Relaxed structures: F-43m ZnSe(110) on Fd-3m ZnAl2O4(110)

2 cells of ZnSe(110) on 1 of ZnAl2O4(110), with [001] along [1-10]; the film is strained by +1.0% and +1.0% in the plane and −0.6% along its normal. The learned potential PET-MAD placed the film on the substrate, for up to three pairs of terminations. DFT then relaxed up to 6 Å on each side of the interface, with the rest of the substrate held and the rest of the film rigid, and the same atoms of each slab alone.

The interface (28 Al, 56 O, 20 Se and 34 Zn atoms), relaxed in r2SCAN+rVV10:
138
Lattice="5.7 0 0 0 8.0611 0 0 0 53.76" pbc="T T F"
O 2.866 4.608 7.048
O 2.851 1.198 7.532
Al 2.853 3.015 7.579
Zn 2.852 5.989 8.357
O 1.526 2.832 8.805
O 4.173 2.827 8.813
O 1.37 7.19 8.802
O 4.332 7.191 8.805
Al 1.566 0.882 8.873
Al 4.135 0.881 8.878
Zn 5.697 3.913 8.938
O 0.002 0.923 9.864
Al 0.001 7.003 10.006
O 2.848 1.16 10.154
Al 2.848 3.041 10.273
O 2.85 4.896 10.31
O 0 5.151 10.312
Zn 0 1.968 11.576
O 1.558 3.135 11.617
O 4.139 3.135 11.618
Al 1.438 5.068 11.585
Al 4.261 5.068 11.585
O 1.243 6.94 11.59
O 4.456 6.94 11.59
Zn 2.85 7.971 11.656
O 2.85 4.924 12.854
O 0 5.153 12.854
Al 2.85 3.023 13.016
Al 0 7.053 13.016
O 0 0.893 13.178
O 2.85 1.122 13.178
Al 1.425 1.008 14.441
Al 4.275 1.008 14.441
O 1.587 2.908 14.441
O 4.113 2.908 14.441
Zn 0 4.03 14.441
Zn 2.85 6.046 14.441
O 1.263 7.168 14.441
O 4.437 7.168 14.441
O 0 0.893 15.705
O 2.85 1.122 15.705
Al 2.85 3.023 15.866
Al 0 7.053 15.866
O 2.85 4.924 16.028
O 0 5.153 16.028
Zn 2.85 0 17.291
Zn 0 2.015 17.291
O 1.587 3.137 17.291
O 4.113 3.137 17.291
Al 1.425 5.038 17.291
Al 4.275 5.038 17.291
O 1.263 6.939 17.291
O 4.437 6.939 17.291
O 2.85 4.924 18.555
O 0 5.153 18.555
Al 2.85 3.023 18.716
Al 0 7.053 18.716
O 0 0.893 18.878
O 2.85 1.122 18.878
Al 1.425 1.008 20.142
Al 4.275 1.008 20.142
O 1.587 2.908 20.142
O 4.113 2.908 20.142
Zn 0 4.03 20.142
Zn 2.85 6.046 20.142
O 1.263 7.168 20.142
O 4.437 7.168 20.142
O 0 0.893 21.405
O 2.85 1.122 21.405
Al 2.85 3.023 21.567
Al 0 7.053 21.567
O 2.85 4.924 21.728
O 0 5.153 21.728
Zn 2.851 7.969 22.923
Zn 5.699 2.004 22.992
O 1.568 3.144 22.965
O 4.128 3.143 22.953
Al 1.425 5.055 23
Al 4.275 5.054 23.003
O 1.242 6.931 22.999
O 4.46 6.929 22.99
Al 2.849 3.049 24.316
O 2.845 4.917 24.262
O 0.006 5.118 24.331
O 2.841 1.162 24.428
Al 0.005 7 24.547
O 0.016 0.958 24.681
Al 4.171 0.927 25.643
Al 1.551 0.926 25.702
O 4.155 2.872 25.687
O 4.318 7.232 25.701
O 1.588 2.84 25.789
O 1.351 7.242 25.753
Zn 0.037 3.967 25.909
Zn 2.828 6.043 25.977
Al 2.939 3.057 27.017
O 2.917 1.2 27.087
O 2.764 4.73 27.404
Se 5.265 3.087 28.593
Se 5.368 7.083 28.657
Zn 3.9 0.861 28.904
Zn 3.872 5.235 28.936
Se 2.319 1.095 30.718
Zn 0.919 3.129 30.697
Zn 0.871 7.132 30.726
Se 2.319 5.131 30.796
Zn 3.756 1.097 32.713
Se 5.184 3.1 32.691
Zn 3.779 5.118 32.74
Se 5.165 7.146 32.733
Se 2.321 1.093 34.699
Zn 0.91 3.109 34.7
Se 2.321 5.124 34.699
Zn 0.91 7.139 34.7
Zn 3.76 1.093 36.683
Se 5.171 3.108 36.683
Zn 3.76 5.124 36.683
Se 5.171 7.139 36.683
Se 2.321 1.093 38.666
Zn 0.91 3.109 38.667
Se 2.321 5.124 38.666
Zn 0.91 7.139 38.667
Se 5.171 3.108 40.65
Se 5.171 7.139 40.65
Zn 3.76 1.093 40.65
Zn 3.76 5.124 40.65
Se 2.336 1.099 42.646
Zn 0.919 3.115 42.609
Se 2.336 5.129 42.646
Zn 0.919 7.145 42.609
Se 5.166 3.118 44.597
Se 5.166 7.148 44.597
Zn 3.751 1.103 44.686
Zn 3.751 5.134 44.686
Zn 1.322 3.119 46.111
Zn 1.322 7.149 46.111
Se 2.436 1.103 46.732
Se 2.436 5.134 46.732

The strained slab of F-43m ZnSe(110) alone (20 Se and 20 Zn atoms), relaxed in r2SCAN+rVV10:
40
Lattice="5.7 0 0 0 8.0611 0 0 0 32" pbc="T T F"
Se 5.275 3.111 6.943
Se 5.275 7.141 6.943
Zn 4.161 1.095 7.564
Zn 4.161 5.126 7.564
Zn 0.889 3.11 8.988
Zn 0.889 7.141 8.988
Se 2.304 1.094 9.078
Se 2.304 5.125 9.078
Se 5.175 3.106 11.029
Se 5.175 7.136 11.029
Zn 3.758 1.091 11.065
Zn 3.758 5.122 11.065
Se 2.308 1.085 13.025
Zn 0.897 3.1 13.025
Se 2.308 5.115 13.025
Zn 0.897 7.131 13.025
Zn 3.747 1.085 15.009
Se 5.159 3.1 15.008
Zn 3.747 5.116 15.009
Se 5.159 7.131 15.008
Se 2.308 1.085 16.992
Zn 0.897 3.1 16.992
Se 2.308 5.115 16.992
Zn 0.897 7.131 16.992
Zn 3.747 1.085 18.976
Se 5.159 3.1 18.975
Zn 3.747 5.116 18.976
Se 5.159 7.131 18.975
Zn 0.907 3.107 20.934
Zn 0.907 7.137 20.934
Se 2.324 1.09 20.972
Se 2.324 5.121 20.972
Se 5.154 3.109 22.922
Se 5.154 7.14 22.922
Zn 3.738 1.095 23.011
Zn 3.738 5.125 23.011
Zn 1.31 3.11 24.436
Zn 1.31 7.141 24.436
Se 2.424 1.095 25.057
Se 2.424 5.125 25.057
